Relaxed structures: I41md TaAs(001) on P4/nmm BiOF(001)

5 cells of TaAs(001) on 4 of BiOF(001), with [120] along [100]; the film is strained by −3.0% and −3.0% in the plane and +2.8% along its normal. The learned potential PET-MAD placed the film on the substrate, for up to three pairs of terminations. DFT then relaxed up to 6 Å on each side of the interface, with the rest of the substrate held and the rest of the film rigid, and the same atoms of each slab alone.

The interface (20 As, 24 Bi, 24 F, 24 O and 20 Ta atoms), relaxed in r2SCAN+rVV10:
112
Lattice="7.4578 0 0 0 7.4578 0 0 0 43.2" pbc="T T F"
F 2.001 0.173 6.914
F 5.73 0.173 6.914
F 2.001 3.902 6.914
F 5.73 3.902 6.914
Bi 3.627 1.746 7.738
Bi 7.356 1.746 7.738
Bi 3.627 5.475 7.738
Bi 7.356 5.475 7.738
O 1.844 1.847 9.047
O 5.573 1.847 9.047
O 3.713 3.707 9.046
O 7.442 3.707 9.046
O 1.844 5.576 9.047
O 5.573 5.576 9.047
O 3.713 7.436 9.046
O 7.442 7.436 9.046
Bi 1.819 3.669 10.334
Bi 5.548 3.669 10.334
Bi 1.819 7.398 10.334
Bi 5.548 7.398 10.334
F 0.049 1.938 11.208
F 3.778 1.938 11.208
F 0.049 5.666 11.208
F 3.778 5.666 11.208
F 1.864 0 13.088
F 5.593 0 13.088
F 1.864 3.729 13.088
F 5.593 3.729 13.088
Bi 0 1.864 13.937
Bi 3.729 1.864 13.937
Bi 0 5.593 13.937
Bi 3.729 5.593 13.937
O 0 0 15.235
O 3.729 0 15.235
O 1.864 1.864 15.235
O 5.593 1.864 15.235
O 0 3.729 15.235
O 3.729 3.729 15.235
O 1.864 5.593 15.235
O 5.593 5.593 15.235
Bi 1.864 0 16.532
Bi 5.593 0 16.532
Bi 1.864 3.729 16.532
Bi 5.593 3.729 16.532
F 0 1.864 17.382
F 3.729 1.864 17.382
F 0 5.593 17.382
F 3.729 5.593 17.382
F 5.596 3.609 19.19
F 1.908 7.386 19.183
F 5.569 0.146 19.291
F 1.821 3.789 19.318
Bi 3.822 1.806 20.117
Bi 7.402 1.82 20.121
Bi 3.746 5.642 20.11
Bi 7.449 5.609 20.111
O 5.592 5.477 21.305
O 0.129 7.437 21.306
O 5.612 1.982 21.382
O 3.625 7.456 21.362
O 1.839 1.905 21.522
O 3.683 3.718 21.468
O 0.05 3.757 21.538
O 1.882 5.535 21.481
Bi 5.581 3.762 22.57
Bi 1.864 7.456 22.566
Bi 1.886 3.71 22.662
Bi 5.866 0.114 24.277
F 3.028 1.706 24.387
F 0.024 3.034 24.548
F 3.71 4.731 24.868
F 1.308 5.548 24.922
Ta 3.739 1.119 26.204
Ta 6.596 2.397 26.255
Ta 2.212 4.154 26.328
Ta 0.509 6.995 26.342
Ta 5.068 5.579 26.37
As 1.427 1.817 27.224
As 4.405 3.269 27.327
As 7.3 4.715 27.3
As 2.863 6.406 27.353
As 5.838 0.283 27.474
Ta 7.388 1.054 29.314
Ta 2.883 2.515 29.286
Ta 5.873 4.012 29.313
Ta 1.39 5.512 29.282
Ta 4.362 6.985 29.363
As 2.131 0.29 30.364
As 5.126 1.78 30.364
As 0.664 3.28 30.353
As 3.617 4.743 30.354
As 6.627 6.255 30.36
Ta 5.871 0.286 32.339
Ta 1.397 1.778 32.339
Ta 4.38 3.269 32.339
Ta 7.363 4.761 32.339
Ta 2.888 6.253 32.339
As 3.634 1.032 33.372
As 6.617 2.523 33.372
As 2.143 4.015 33.372
As 5.126 5.506 33.372
As 0.651 6.998 33.372
Ta 2.146 0.284 35.389
Ta 5.129 1.776 35.389
Ta 0.654 3.267 35.389
Ta 3.638 4.759 35.389
Ta 6.621 6.25 35.389
As 7.362 1.029 36.388
As 2.887 2.52 36.388
As 5.87 4.012 36.388
As 1.395 5.503 36.388
As 4.378 6.995 36.388

The strained slab of I41md TaAs(001) alone (20 As and 20 Ta atoms), relaxed in r2SCAN+rVV10:
40
Lattice="7.4578 0 0 0 7.4578 0 0 0 23.04" pbc="T T F"
Ta 3.642 1.02 6.444
Ta 6.625 2.512 6.444
Ta 2.15 4.004 6.444
Ta 5.133 5.495 6.444
Ta 0.659 6.987 6.444
As 5.879 0.275 7.377
As 1.405 1.766 7.377
As 4.388 3.258 7.377
As 7.371 4.749 7.377
As 2.896 6.241 7.377
Ta 7.371 1.02 9.351
Ta 2.896 2.512 9.351
Ta 5.879 4.004 9.351
Ta 1.405 5.495 9.351
Ta 4.388 6.987 9.351
As 2.15 0.275 10.395
As 5.133 1.766 10.395
As 0.659 3.258 10.395
As 3.642 4.749 10.395
As 6.625 6.241 10.395
Ta 5.88 0.275 12.364
Ta 1.405 1.766 12.364
Ta 4.388 3.258 12.364
Ta 7.371 4.75 12.364
Ta 2.896 6.241 12.364
As 3.643 1.021 13.396
As 6.626 2.512 13.396
As 2.151 4.004 13.396
As 5.134 5.495 13.396
As 0.659 6.987 13.396
Ta 2.154 0.273 15.414
Ta 5.137 1.764 15.414
Ta 0.663 3.256 15.414
Ta 3.646 4.747 15.414
Ta 6.629 6.239 15.414
As 7.37 1.017 16.413
As 2.895 2.509 16.413
As 5.878 4 16.413
As 1.404 5.492 16.413
As 4.387 6.984 16.413
